Relaxed point defects in Pa2CuAu3 (P6/mmm)

Each is one defect in a periodic cell, named by the atoms that it adds and removes. Nearby atoms may have rearranged, and its site needn't be the most stable one. Unless it was free, the lattice is the bulk crystal's, which may come from another functional.

One Cu vacancy (Au24Cu7Pa16), relaxed in r2SCAN:
47
Lattice="9.407 0 0 -4.7035 -8.151 0 0 0 -12.5853" pbc="T T T"
Pa 2.367 -4.066 -12.577
Pa 7.04 -4.066 -12.577
Pa 0 0 -12.582
Pa 4.703 -0.018 -12.577
Au -2.287 -6.756 -11.012
Au 2.287 -6.756 -11.012
Cu 0 -5.434 -11.012
Au 4.703 -5.29 -11.012
Au 0 -2.793 -11.012
Au 2.476 -1.43 -11.012
Au 6.931 -1.43 -11.012
Pa 2.367 -4.066 -9.447
Pa 7.04 -4.066 -9.447
Pa 0 0 -9.442
Pa 4.703 -0.018 -9.447
Au -2.281 -6.752 -7.882
Au 2.281 -6.752 -7.882
Cu 0 -5.434 -7.933
Au 4.703 -5.342 -7.872
Au 0 -2.8 -7.882
Au 2.43 -1.404 -7.871
Au 6.977 -1.404 -7.871
Cu 4.703 -2.717 -7.71
Pa 0 -8.138 -6.294
Pa -2.341 -4.082 -6.294
Pa 2.341 -4.082 -6.294
Pa 0 0 -6.293
Au -2.279 -6.751 -4.719
Au 2.279 -6.751 -4.719
Cu 0 -5.434 -4.719
Au 4.703 -5.352 -4.719
Au 0 -2.802 -4.719
Cu 4.703 -2.717 -4.719
Au 2.422 -1.399 -4.719
Au 6.985 -1.399 -4.719
Pa 0 -8.138 -3.145
Pa -2.341 -4.082 -3.145
Pa 2.341 -4.082 -3.145
Pa 0 0 -3.146
Cu 4.703 -2.717 -1.729
Au -2.281 -6.752 -1.557
Au 2.281 -6.752 -1.557
Au 4.703 -5.342 -1.567
Au 0 -2.8 -1.557
Au 2.43 -1.404 -1.567
Au 6.977 -1.404 -1.567
Cu 0 -5.434 -1.506
